Relaxed structures from a DFT study of the reaction N-H* + SiMe3(NMe2) → N-SiMe2(NMe2)* + CH4 (first ligand exchange) on β-Si3N4(0001) with 6.0 NH2 and 6.0 NH per nm²

They can include metastable forms and reference structures, such as a clean host or a free molecule. Learned potentials proposed many of the starting structures, and made any amorphous part.

A slab (C5H60N70Si46), relaxed in r2SCAN+rVV10 with the first 60 atoms held:
181
Lattice="13.1581 0 0 -6.5791 11.3953 0 0 0 27.5" pbc="T T F"
H 10.907 0.976 6
H 6.859 1.361 6
H 1.971 1.461 6
H 4.328 4.775 6
H 0.28 5.159 6
H 8.55 5.26 6
H -2.251 8.573 6
H 6.859 8.958 6
H 1.971 9.058 6
H 4.546 1.866 6.36
H -0.657 2.727 6.36
H 9.269 3.005 6.359
H -2.033 5.664 6.36
H 5.922 6.525 6.36
H 2.689 6.803 6.359
H 4.546 9.463 6.36
H -0.657 10.323 6.36
H -3.89 10.602 6.359
N 8.772 0 7.197
Si 10.487 0.212 7.197
Si 7.731 1.379 7.197
Si 1.52 2.207 7.197
N -0.203 2.392 7.197
N 4.609 2.426 7.197
N 8.752 2.779 7.197
N 2.193 3.798 7.197
Si 3.908 4.011 7.197
Si 1.152 5.177 7.197
Si 8.099 6.006 7.197
N -1.97 6.225 7.197
N 6.376 6.191 7.197
N 2.173 6.577 7.197
N -4.386 7.597 7.197
Si -2.672 7.809 7.197
Si 7.731 8.975 7.197
Si 1.52 9.804 7.197
N -0.203 9.989 7.197
N 4.609 10.023 7.197
N -4.406 10.375 7.197
N 4.386 0 8.649
N 10.985 1.02 8.649
N 1.97 1.372 8.649
N 6.783 1.406 8.649
Si 5.059 1.591 8.649
Si -1.152 2.42 8.649
Si 9.251 3.586 8.649
N -2.193 3.799 8.649
N 4.406 4.818 8.649
N 0.203 5.205 8.649
N 8.549 5.171 8.649
Si -1.52 5.389 8.649
Si 5.427 6.218 8.649
Si 2.672 7.384 8.649
N 4.386 7.597 8.649
N -2.173 8.617 8.649
N 1.97 8.969 8.649
N 6.782 9.003 8.649
Si 5.059 9.188 8.649
Si -1.152 10.017 8.649
Si -3.908 11.183 8.649
N 8.772 0 10.132
Si 10.493 0.2 10.102
Si 7.738 1.39 10.102
Si 1.506 2.207 10.102
N -0.219 2.392 10.095
N 4.618 2.413 10.095
N 8.76 2.792 10.095
N 2.193 3.798 10.133
Si 3.915 3.999 10.102
Si 1.159 5.188 10.102
Si 8.085 6.006 10.102
N -1.961 6.211 10.095
N 6.36 6.19 10.095
N 2.181 6.59 10.093
N -4.386 7.597 10.132
Si -2.664 7.797 10.102
Si 7.738 8.987 10.102
Si 1.505 9.804 10.101
N -0.219 9.989 10.094
N 4.618 10.01 10.095
N -4.398 10.389 10.095
N 4.386 0 11.648
N 10.991 1.002 11.556
N 1.952 1.374 11.556
N 6.796 1.419 11.557
Si 5.076 1.586 11.556
Si -1.163 2.409 11.556
Si 9.245 3.601 11.556
N -2.194 3.798 11.65
N 4.413 4.8 11.557
N 0.215 5.216 11.557
N 8.531 5.175 11.556
Si -1.505 5.385 11.557
Si 5.416 6.207 11.556
Si 2.668 7.401 11.553
N 4.387 7.598 11.648
N -2.166 8.6 11.556
N 1.95 8.972 11.553
N 6.795 9.017 11.557
Si 5.075 9.185 11.557
Si -1.162 10.006 11.556
Si -3.911 11.197 11.556
N -0.156 2.422 12.937
N 4.565 2.45 12.94
N 8.751 2.726 12.939
N 6.422 6.219 12.938
N -2.017 6.25 12.94
N 2.187 6.508 12.928
N -0.155 10.024 12.936
N 4.563 10.05 12.941
N -4.402 10.319 12.938
Si 10.477 0.229 13.02
Si 7.724 1.362 13.021
Si 1.538 2.205 13.02
Si 3.899 4.022 13.019
Si 1.147 5.155 13.018
Si 8.116 6.007 13.019
Si -2.681 7.824 13.019
Si 7.725 8.958 13.019
Si 1.54 9.805 13.02
N 8.774 0.001 13.187
N 2.195 3.794 13.187
N -4.385 7.595 13.184
H 4.147 1.817 13.621
H 9.509 2.683 13.619
H -0.496 3.097 13.621
H -2.436 5.617 13.621
H 2.952 6.453 13.599
H 6.083 6.897 13.621
H 4.124 9.416 13.61
H -3.643 10.268 13.618
H -0.49 10.709 13.613
N 10.918 1.141 14.42
N 6.724 1.288 14.429
N 2.096 1.369 14.427
N 4.341 4.927 14.428
N 0.151 5.1 14.431
N 8.676 5.175 14.428
N -2.239 8.732 14.422
N 2.105 8.94 14.39
N 6.722 8.891 14.429
H 1.79 0.414 14.55
H 1.82 7.973 14.453
H -1.261 8.965 14.525
H 6.047 9.635 14.542
H 11.897 1.345 14.564
H 6.059 2.033 14.577
H 8.363 4.224 14.562
H 5.323 5.128 14.556
H -0.52 5.846 14.553
H 10.464 0.855 15.275
H 7.209 1.04 15.28
H 2.02 1.898 15.284
H 3.916 4.595 15.284
H 0.658 4.919 15.287
H 8.61 5.711 15.282
H -2.625 8.385 15.289
H 7.229 8.719 15.286
H 2.088 9.388 15.3
H 0.048 8.045 16.24
H 4.265 10.185 16.25
H 2.798 6.606 16.256
H 4.37 8.497 16.724
H 8.905 0.122 16.909
C 4.061 9.483 17.069
C 2.672 6.574 17.341
C 0.05 8.131 17.329
N 2.648 9.497 17.397
H 2.074 5.69 17.586
H -0.484 9.048 17.591
H -0.526 7.294 17.734
C 2.179 10.821 17.747
H 3.658 6.434 17.788
H 4.696 9.776 17.92
Si 1.801 8.097 17.983
H 1.111 10.807 17.977
H 2.706 11.243 18.617
C 1.745 8.056 19.856
H 1.21 7.176 20.223
H 2.751 8.034 20.283
H 1.236 8.937 20.256

A slab (C5H60N70Si46), relaxed in r2SCAN+rVV10 with the first 60 atoms held:
181
Lattice="13.1581 0 0 -6.5791 11.3953 0 0 0 27.5" pbc="T T F"
H 10.907 0.976 6
H 6.859 1.361 6
H 1.971 1.461 6
H 4.328 4.775 6
H 0.28 5.159 6
H 8.55 5.26 6
H -2.251 8.573 6
H 6.859 8.958 6
H 1.971 9.058 6
H 4.546 1.866 6.36
H -0.657 2.727 6.36
H 9.269 3.005 6.359
H -2.033 5.664 6.36
H 5.922 6.525 6.36
H 2.689 6.803 6.359
H 4.546 9.463 6.36
H -0.657 10.323 6.36
H -3.89 10.602 6.359
N 8.772 0 7.197
Si 10.487 0.212 7.197
Si 7.731 1.379 7.197
Si 1.52 2.207 7.197
N -0.203 2.392 7.197
N 4.609 2.426 7.197
N 8.752 2.779 7.197
N 2.193 3.798 7.197
Si 3.908 4.011 7.197
Si 1.152 5.177 7.197
Si 8.099 6.006 7.197
N -1.97 6.225 7.197
N 6.376 6.191 7.197
N 2.173 6.577 7.197
N -4.386 7.597 7.197
Si -2.672 7.809 7.197
Si 7.731 8.975 7.197
Si 1.52 9.804 7.197
N -0.203 9.989 7.197
N 4.609 10.023 7.197
N -4.406 10.375 7.197
N 4.386 0 8.649
N 10.985 1.02 8.649
N 1.97 1.372 8.649
N 6.783 1.406 8.649
Si 5.059 1.591 8.649
Si -1.152 2.42 8.649
Si 9.251 3.586 8.649
N -2.193 3.799 8.649
N 4.406 4.818 8.649
N 0.203 5.205 8.649
N 8.549 5.171 8.649
Si -1.52 5.389 8.649
Si 5.427 6.218 8.649
Si 2.672 7.384 8.649
N 4.386 7.597 8.649
N -2.173 8.617 8.649
N 1.97 8.969 8.649
N 6.782 9.003 8.649
Si 5.059 9.188 8.649
Si -1.152 10.017 8.649
Si -3.908 11.183 8.649
N 8.772 -0.001 10.133
Si 10.493 0.2 10.102
Si 7.738 1.39 10.103
Si 1.506 2.207 10.102
N -0.219 2.391 10.094
N 4.618 2.413 10.094
N 8.759 2.792 10.094
N 2.194 3.798 10.132
Si 3.915 3.999 10.102
Si 1.159 5.189 10.102
Si 8.085 6.006 10.102
N -1.962 6.211 10.095
N 6.36 6.191 10.095
N 2.181 6.591 10.094
N -4.386 7.597 10.132
Si -2.664 7.797 10.102
Si 7.738 8.987 10.101
Si 1.505 9.804 10.103
N -0.219 9.989 10.094
N 4.618 10.01 10.095
N -4.399 10.388 10.094
N 4.386 -0.001 11.646
N 10.99 1.001 11.556
N 1.951 1.374 11.557
N 6.796 1.42 11.557
Si 5.076 1.586 11.554
Si -1.164 2.408 11.556
Si 9.245 3.601 11.556
N 10.964 3.798 11.648
N 4.414 4.8 11.557
N 0.215 5.215 11.556
N 8.531 5.175 11.557
Si -1.504 5.384 11.556
Si 5.416 6.208 11.557
Si 2.666 7.402 11.555
N -2.166 8.598 11.556
N 1.949 8.974 11.557
N 6.795 9.018 11.557
Si 5.075 9.186 11.557
Si -1.162 10.006 11.556
Si -3.911 11.197 11.555
N 4.386 7.599 11.65
N -0.156 2.423 12.936
N 4.557 2.448 12.934
N 8.753 2.724 12.938
N -2.015 6.248 12.939
N 6.423 6.222 12.939
N 2.184 6.508 12.929
N -0.158 10.022 12.937
N 4.56 10.05 12.942
N -4.399 10.319 12.937
Si 10.475 0.231 13.022
Si 7.72 1.363 13.024
Si 1.537 2.205 13.02
Si 3.897 4.022 13.016
Si 1.145 5.155 13.017
Si 8.117 6.007 13.02
Si -2.677 7.822 13.019
Si 7.729 8.957 13.016
Si 1.536 9.806 13.026
N 8.772 0.001 13.197
N 2.194 3.793 13.186
N -4.382 7.595 13.184
H 4.139 1.814 13.615
H 9.511 2.68 13.619
H -0.497 3.097 13.62
H -2.432 5.616 13.622
H 2.946 6.457 13.604
H 6.085 6.898 13.623
H 4.117 9.412 13.605
H -3.641 10.274 13.617
H -0.499 10.696 13.622
N 10.924 1.143 14.418
N 6.711 1.304 14.424
N 2.092 1.371 14.429
N 4.342 4.921 14.427
N 0.149 5.096 14.43
N 8.676 5.174 14.429
N -2.236 8.723 14.428
N 2.093 8.937 14.395
N 6.722 8.897 14.424
H 6.038 2.048 14.539
H 1.816 7.97 14.474
H 6.044 9.643 14.504
H 1.779 0.419 14.559
H 11.903 1.349 14.554
H 8.363 4.223 14.561
H 5.324 5.125 14.552
H -0.517 5.844 14.561
H -1.256 8.93 14.559
H 10.477 0.866 15.279
H 7.186 1.093 15.29
H 2.023 1.904 15.284
H 3.925 4.579 15.282
H 0.65 4.891 15.284
H 8.604 5.71 15.283
H -2.662 8.394 15.282
H 7.234 8.772 15.287
H 2.186 9.379 15.298
H 3.55 7.159 16.023
H 8.757 0.01 16.198
H 5.233 10.585 16.37
H 4.872 8.175 16.568
H 1.288 7.527 16.904
C 3.958 7.681 16.897
C 8.742 0.045 17.291
N 3.002 8.64 17.412
C 5.12 10.653 17.454
H 8.969 1.069 17.602
H 4.225 6.918 17.645
H 1.139 11.222 17.609
H 11.93 0.288 17.741
C 1.743 8.022 17.773
H 5.87 10.008 17.916
Si 3.392 10.215 18.006
H 1.032 8.767 18.135
H 1.863 7.262 18.561
C 3.284 10.315 19.874
H 2.294 10.025 20.235
H 3.475 11.331 20.229
H 4.014 9.654 20.347

A slab (C5H60N70Si46), relaxed in r2SCAN+rVV10 with the first 60 atoms held:
181
Lattice="13.1581 0 0 -6.5791 11.3953 0 0 0 27.5" pbc="T T F"
H 10.907 0.976 6
H 6.859 1.361 6
H 1.971 1.461 6
H 4.328 4.775 6
H 0.28 5.159 6
H 8.55 5.26 6
H -2.251 8.573 6
H 6.859 8.958 6
H 1.971 9.058 6
H 4.546 1.866 6.36
H -0.657 2.727 6.36
H 9.269 3.005 6.359
H -2.033 5.664 6.36
H 5.922 6.525 6.36
H 2.689 6.803 6.359
H 4.546 9.463 6.36
H -0.657 10.323 6.36
H -3.89 10.602 6.359
N 8.772 0 7.197
Si 10.487 0.212 7.197
Si 7.731 1.379 7.197
Si 1.52 2.207 7.197
N -0.203 2.392 7.197
N 4.609 2.426 7.197
N 8.752 2.779 7.197
N 2.193 3.798 7.197
Si 3.908 4.011 7.197
Si 1.152 5.177 7.197
Si 8.099 6.006 7.197
N -1.97 6.225 7.197
N 6.376 6.191 7.197
N 2.173 6.577 7.197
N -4.386 7.597 7.197
Si -2.672 7.809 7.197
Si 7.731 8.975 7.197
Si 1.52 9.804 7.197
N -0.203 9.989 7.197
N 4.609 10.023 7.197
N -4.406 10.375 7.197
N 4.386 0 8.649
N 10.985 1.02 8.649
N 1.97 1.372 8.649
N 6.783 1.406 8.649
Si 5.059 1.591 8.649
Si -1.152 2.42 8.649
Si 9.251 3.586 8.649
N -2.193 3.799 8.649
N 4.406 4.818 8.649
N 0.203 5.205 8.649
N 8.549 5.171 8.649
Si -1.52 5.389 8.649
Si 5.427 6.218 8.649
Si 2.672 7.384 8.649
N 4.386 7.597 8.649
N -2.173 8.617 8.649
N 1.97 8.969 8.649
N 6.782 9.003 8.649
Si 5.059 9.188 8.649
Si -1.152 10.017 8.649
Si -3.908 11.183 8.649
N 8.772 -0.001 10.132
Si 10.494 0.2 10.102
Si 7.738 1.39 10.103
Si 1.506 2.208 10.102
N -0.218 2.392 10.094
N 4.618 2.413 10.095
N 8.76 2.792 10.095
N 2.193 3.799 10.132
Si 3.915 3.999 10.102
Si 1.159 5.189 10.101
Si 8.085 6.006 10.102
N -1.962 6.212 10.095
N 6.361 6.19 10.094
N 2.181 6.59 10.093
N -4.386 7.597 10.132
Si -2.665 7.798 10.102
Si 7.737 8.987 10.103
Si 1.506 9.804 10.102
N -0.219 9.989 10.094
N 4.617 10.009 10.095
N -4.399 10.389 10.094
N 4.385 0.002 11.647
N 10.992 1.001 11.556
N 1.953 1.376 11.555
N 6.796 1.421 11.558
Si 5.076 1.588 11.556
Si -1.163 2.408 11.555
Si 9.246 3.601 11.557
N -2.193 3.798 11.648
N 4.414 4.799 11.557
N 0.216 5.219 11.556
N 8.531 5.175 11.557
Si -1.505 5.385 11.556
Si 5.417 6.206 11.556
Si 2.668 7.399 11.553
N 4.387 7.596 11.648
N -2.166 8.6 11.556
N 1.95 8.971 11.557
N 6.794 9.018 11.558
Si 5.073 9.184 11.559
Si -1.163 10.008 11.555
Si -3.912 11.198 11.555
N -0.152 2.428 12.932
N 4.567 2.451 12.941
N 8.753 2.727 12.94
N -2.02 6.249 12.938
N 6.421 6.219 12.939
N 2.188 6.509 12.931
N -0.158 10.033 12.936
N 4.555 10.046 12.941
N -4.405 10.321 12.937
Si 10.477 0.229 13.022
Si 7.724 1.364 13.022
Si 1.54 2.207 13.018
Si 3.902 4.023 13.02
Si 1.148 5.155 13.016
Si 8.116 6.007 13.02
Si -2.684 7.823 13.016
Si 7.722 8.96 13.021
Si 1.537 9.808 13.021
N 8.773 0.003 13.189
N 2.198 3.795 13.186
N -4.387 7.597 13.185
H 4.152 1.818 13.623
H 9.514 2.676 13.618
H -0.491 3.107 13.613
H -2.444 5.616 13.616
H 2.954 6.448 13.602
H 6.083 6.899 13.619
H 4.132 9.419 13.625
H -3.65 10.278 13.621
H -0.492 10.721 13.61
N 10.937 1.145 14.41
N 6.727 1.29 14.434
N 2.096 1.373 14.427
N 4.338 4.93 14.428
N 0.143 5.09 14.422
N 8.678 5.177 14.428
H 1.804 7.964 14.404
N -2.231 8.728 14.42
N 2.07 8.942 14.413
N 6.72 8.891 14.428
H 11.918 1.362 14.511
H -0.531 5.832 14.541
H -1.249 8.948 14.513
H 1.779 0.423 14.559
H 6.066 2.039 14.581
H 8.373 4.223 14.56
H 5.317 5.14 14.561
H 6.048 9.633 14.561
H 10.533 0.84 15.283
H 7.228 1.062 15.282
H 2.023 1.909 15.281
H 3.908 4.607 15.283
H 0.64 4.9 15.281
H 8.609 5.711 15.283
H -2.62 8.384 15.287
H 7.213 8.676 15.284
H 1.79 9.354 15.299
H -0.099 7.654 16.244
H 3.764 8.202 16.415
H 2.651 11.289 16.451
H -0.779 9.999 16.589
H 1.397 7.07 16.969
C 0.529 7.708 17.142
N 0.942 9.075 17.383
C 3.752 8.267 17.506
C -0.189 9.974 17.514
C 2.877 11.211 17.519
H 10.517 0.038 17.659
H 0.148 10.992 17.712
H 4.742 8.595 17.833
H 3.598 7.263 17.909
H 8.891 0.591 18.041
H -0.052 7.284 17.977
Si 2.467 9.48 18.106
H -0.866 9.68 18.331
C 2.414 9.465 19.98
H 2.172 8.47 20.362
H 3.374 9.76 20.411
H 1.657 10.157 20.36

A slab (C5H60N70Si46), relaxed in r2SCAN+rVV10 with the first 60 atoms held:
181
Lattice="13.1581 0 0 -6.5791 11.3953 0 0 0 27.5" pbc="T T F"
H 10.907 0.976 6
H 6.859 1.361 6
H 1.971 1.461 6
H 4.328 4.775 6
H 0.28 5.159 6
H 8.55 5.26 6
H -2.251 8.573 6
H 6.859 8.958 6
H 1.971 9.058 6
H 4.546 1.866 6.36
H -0.657 2.727 6.36
H 9.268 3.005 6.359
H -2.033 5.664 6.36
H 5.922 6.525 6.36
H 2.69 6.803 6.359
H 4.546 9.463 6.36
H -0.657 10.323 6.36
H -3.89 10.602 6.359
N 8.772 0 7.197
Si 10.487 0.212 7.197
Si 7.731 1.378 7.197
Si 1.52 2.207 7.197
N -0.203 2.392 7.197
N 4.609 2.426 7.197
N 8.752 2.779 7.197
N 2.193 3.798 7.197
Si 3.908 4.011 7.197
Si 1.152 5.177 7.197
Si 8.099 6.006 7.197
N -1.97 6.225 7.197
N 6.376 6.19 7.197
N 2.173 6.577 7.197
N -4.386 7.597 7.197
Si -2.672 7.809 7.197
Si 7.731 8.975 7.197
Si 1.52 9.804 7.197
N -0.203 9.989 7.197
N 4.609 10.023 7.197
N -4.406 10.375 7.197
N 4.386 0 8.649
N 10.985 1.02 8.649
N 1.97 1.372 8.649
N 6.782 1.406 8.649
Si 5.059 1.591 8.649
Si -1.152 2.42 8.649
Si 9.251 3.586 8.649
N -2.193 3.798 8.649
N 4.406 4.818 8.649
N 0.203 5.205 8.649
N 8.549 5.171 8.649
Si -1.52 5.39 8.649
Si 5.427 6.218 8.649
Si 2.672 7.384 8.649
N 4.386 7.597 8.649
N -2.173 8.617 8.649
N 1.97 8.969 8.649
N 6.782 9.003 8.649
Si 5.059 9.188 8.649
Si -1.152 10.017 8.649
Si -3.908 11.183 8.649
N 8.772 0.001 10.132
Si 10.493 0.201 10.102
Si 7.738 1.391 10.102
Si 1.506 2.208 10.102
N -0.219 2.392 10.095
N 4.617 2.413 10.095
N 8.76 2.792 10.095
N 2.193 3.799 10.132
Si 3.914 3.999 10.102
Si 1.158 5.189 10.103
Si 8.085 6.007 10.102
N -1.963 6.211 10.095
N 6.36 6.19 10.095
N 2.181 6.59 10.095
N -4.386 7.597 10.132
Si -2.665 7.797 10.101
Si 7.738 8.987 10.103
Si 1.506 9.805 10.102
N -0.218 9.989 10.094
N 4.617 10.01 10.095
N -4.399 10.39 10.095
N 4.386 0 11.649
N 10.991 1.003 11.557
N 1.951 1.377 11.557
N 6.795 1.421 11.557
Si 5.075 1.587 11.557
Si -1.163 2.41 11.556
Si 9.246 3.602 11.557
N -2.194 3.799 11.649
N 4.411 4.801 11.557
N 0.215 5.219 11.558
N 8.53 5.174 11.556
Si -1.506 5.387 11.558
Si 5.416 6.207 11.557
Si 2.668 7.4 11.556
N 4.386 7.597 11.649
N -2.166 8.598 11.553
N 1.954 8.974 11.556
N 6.794 9.016 11.557
Si 5.075 9.184 11.556
Si -1.164 10.005 11.554
Si -3.912 11.198 11.557
N -0.158 2.422 12.939
N 4.562 2.452 12.939
N 8.753 2.725 12.939
N 6.42 6.219 12.939
N -2.022 6.251 12.938
N 2.175 6.524 12.938
N -0.149 10.028 12.931
N 4.564 10.05 12.939
N -4.403 10.321 12.939
Si 10.48 0.228 13.02
Si 7.725 1.362 13.02
Si 1.537 2.21 13.02
Si 3.897 4.026 13.02
Si 1.144 5.163 13.02
Si 8.115 6.008 13.018
Si -2.684 7.827 13.02
Si 7.723 8.96 13.02
Si 1.543 9.808 13.017
N 8.776 0.002 13.186
N 2.192 3.8 13.187
N 8.77 7.596 13.185
H 4.141 1.819 13.618
H 9.511 2.681 13.621
H -0.498 3.099 13.621
H -2.438 5.618 13.621
H 2.931 6.48 13.621
H 6.082 6.897 13.621
H 4.15 9.416 13.622
H -3.635 10.255 13.608
H -0.486 10.713 13.608
N 10.922 1.129 14.429
N 6.722 1.287 14.429
N 2.1 1.374 14.423
N 4.338 4.927 14.429
N 0.141 5.1 14.429
N 8.672 5.17 14.426
N -2.228 8.75 14.396
N 6.725 8.894 14.432
N 2.099 8.974 14.426
H -1.246 8.976 14.464
H 1.8 0.418 14.551
H 11.902 1.333 14.561
H 6.053 2.032 14.565
H 8.354 4.219 14.552
H 5.318 5.132 14.561
H -0.526 5.848 14.556
H 1.785 8.024 14.561
H 6.061 9.644 14.562
H 10.492 0.802 15.283
H 7.218 1.071 15.282
H 2.053 1.898 15.286
H 3.908 4.601 15.283
H 0.637 4.894 15.285
H 8.587 5.702 15.281
H -2.608 8.475 15.297
H 7.237 8.701 15.282
H 2.043 9.509 15.282
H -2.843 11 16.122
H -0.166 9.435 16.384
H -2.509 6.21 16.506
H 8.481 7.32 16.768
H -1.048 7.01 17.081
C -2.937 11.021 17.211
C -2.1 6.837 17.309
N -2.819 8.096 17.381
C -0.276 9.554 17.464
H -4 11.07 17.46
H 4.098 0.554 17.566
C -4.239 7.897 17.594
H -4.761 8.854 17.639
H 0.172 10.513 17.738
H 0.307 8.772 17.955
Si -2.073 9.555 17.976
H -2.161 6.258 18.244
H 8.701 7.349 18.524
C -2.184 9.671 19.845
H -3.224 9.679 20.182
H -1.713 10.584 20.218
H -1.689 8.823 20.326

A slab (C4H56N70Si46), relaxed in r2SCAN+rVV10 with the first 60 atoms held:
176
Lattice="13.1581 0 0 -6.5791 11.3953 0 0 0 27.5" pbc="T T F"
H 10.907 0.976 6
H 6.859 1.361 6
H 1.971 1.461 6
H 4.328 4.775 6
H 0.28 5.159 6
H 8.55 5.26 6
H -2.251 8.573 6
H 6.859 8.958 6
H 1.971 9.058 6
H 4.546 1.866 6.36
H -0.657 2.727 6.36
H 9.269 3.005 6.359
H -2.033 5.664 6.36
H 5.922 6.525 6.36
H 2.689 6.803 6.359
H 4.546 9.463 6.36
H -0.657 10.323 6.36
H -3.89 10.602 6.359
N 8.772 0 7.197
Si 10.487 0.212 7.197
Si 7.731 1.379 7.197
Si 1.52 2.207 7.197
N -0.203 2.392 7.197
N 4.609 2.426 7.197
N 8.752 2.779 7.197
N 2.193 3.798 7.197
Si 3.908 4.011 7.197
Si 1.152 5.177 7.197
Si 8.099 6.006 7.197
N -1.97 6.225 7.197
N 6.376 6.191 7.197
N 2.173 6.577 7.197
N -4.386 7.597 7.197
Si -2.672 7.809 7.197
Si 7.731 8.975 7.197
Si 1.52 9.804 7.197
N -0.203 9.989 7.197
N 4.609 10.023 7.197
N -4.406 10.375 7.197
N 4.386 0 8.649
N 10.985 1.02 8.649
N 1.97 1.372 8.649
N 6.783 1.406 8.649
Si 5.059 1.591 8.649
Si -1.152 2.42 8.649
Si 9.251 3.586 8.649
N -2.193 3.799 8.649
N 4.406 4.818 8.649
N 0.203 5.205 8.649
N 8.549 5.171 8.649
Si -1.52 5.389 8.649
Si 5.427 6.218 8.649
Si 2.672 7.384 8.649
N 4.386 7.597 8.649
N -2.173 8.617 8.649
N 1.97 8.969 8.649
N 6.782 9.003 8.649
Si 5.059 9.188 8.649
Si -1.152 10.017 8.649
Si -3.908 11.183 8.649
Si 10.492 0.2 10.101
Si 7.739 1.388 10.101
Si 1.506 2.208 10.102
N -0.219 2.391 10.095
N 4.618 2.414 10.095
N 8.761 2.79 10.092
N 2.193 3.799 10.13
Si 3.914 3.999 10.101
Si 1.159 5.189 10.102
Si 8.085 6.007 10.101
N -1.962 6.21 10.094
N 6.36 6.192 10.095
N 2.181 6.592 10.096
N -4.386 7.597 10.129
Si -2.664 7.797 10.1
Si 7.738 8.987 10.101
Si 1.505 9.801 10.108
N -0.219 9.987 10.093
N 4.617 10.008 10.096
N -4.399 10.389 10.094
N 2.193 11.392 10.129
N 4.384 0.004 11.642
N 10.99 1 11.554
N 1.952 1.376 11.556
N 6.797 1.419 11.553
Si 5.08 1.588 11.556
Si -1.163 2.405 11.558
Si 9.244 3.6 11.554
N 10.964 3.794 11.649
N 4.41 4.802 11.556
N 0.216 5.217 11.556
N 8.531 5.174 11.554
Si -1.505 5.381 11.554
Si 5.416 6.207 11.556
Si 2.666 7.402 11.558
N -2.167 8.599 11.553
N 1.942 8.971 11.571
N 6.796 9.017 11.556
Si 5.077 9.187 11.558
Si -1.166 10.01 11.551
Si -3.911 11.2 11.554
N 4.386 7.6 11.655
N -0.155 2.414 12.939
N 4.579 2.455 12.941
N 8.741 2.732 12.935
N -2.02 6.245 12.935
N 6.421 6.217 12.939
N 2.19 6.506 12.94
N -0.167 10.037 12.932
N 4.567 10.058 12.944
N -4.399 10.32 12.935
Si 10.47 0.235 13.02
Si 7.718 1.366 13.023
Si 1.54 2.203 13.021
Si 3.902 4.019 13.018
Si 1.144 5.15 13.018
Si 8.116 6.003 13.018
Si -2.683 7.818 13.011
Si 7.731 8.958 13.015
Si 1.524 9.818 13.039
N 8.771 0.002 13.173
N 2.197 3.792 13.183
N 8.773 7.592 13.178
H 4.19 1.822 13.638
H 9.495 2.694 13.621
H -0.499 3.082 13.627
H -2.438 5.613 13.617
H 2.972 6.411 13.59
H 6.085 6.896 13.62
H 4.195 9.42 13.642
H -3.644 10.279 13.619
H -0.514 10.713 13.611
H 1.777 7.928 14.251
N 10.886 1.153 14.42
N 6.757 1.267 14.443
N 2.103 1.375 14.43
N 4.333 4.932 14.427
N 0.143 5.09 14.425
N 8.676 5.176 14.429
N -2.223 8.718 14.413
N 1.937 8.919 14.447
N 6.734 8.891 14.426
H -0.524 5.84 14.541
H -1.233 8.908 14.49
H 1.793 0.424 14.568
H 11.851 1.359 14.622
H 8.358 4.227 14.57
H 5.316 5.129 14.559
H 6.095 9.658 14.572
H 6.126 2.007 14.703
H 7.216 0.815 15.226
H 10.343 0.957 15.247
H 2.03 1.914 15.282
H 3.911 4.588 15.279
H 0.65 4.92 15.283
H 8.619 5.717 15.28
H -2.6 8.362 15.282
H 7.237 8.674 15.275
H 4.458 10.373 16.046
H 4.598 8.62 16.131
Si 2.231 9.214 16.112
H -0.508 9.77 16.185
C 4.036 9.478 16.509
H 2.275 6.796 16.616
N 1.35 10.602 16.699
H 0.637 7.422 16.809
C -0.073 10.425 16.94
H -0.603 11.382 16.879
C 1.692 7.645 16.988
H 9.571 0.283 17.453
C 8.51 0.138 17.648
H 8.017 1.116 17.57
H 4.208 9.541 17.587
H -0.28 9.992 17.932
H 1.846 7.706 18.069
H 1.824 11.201 18.694
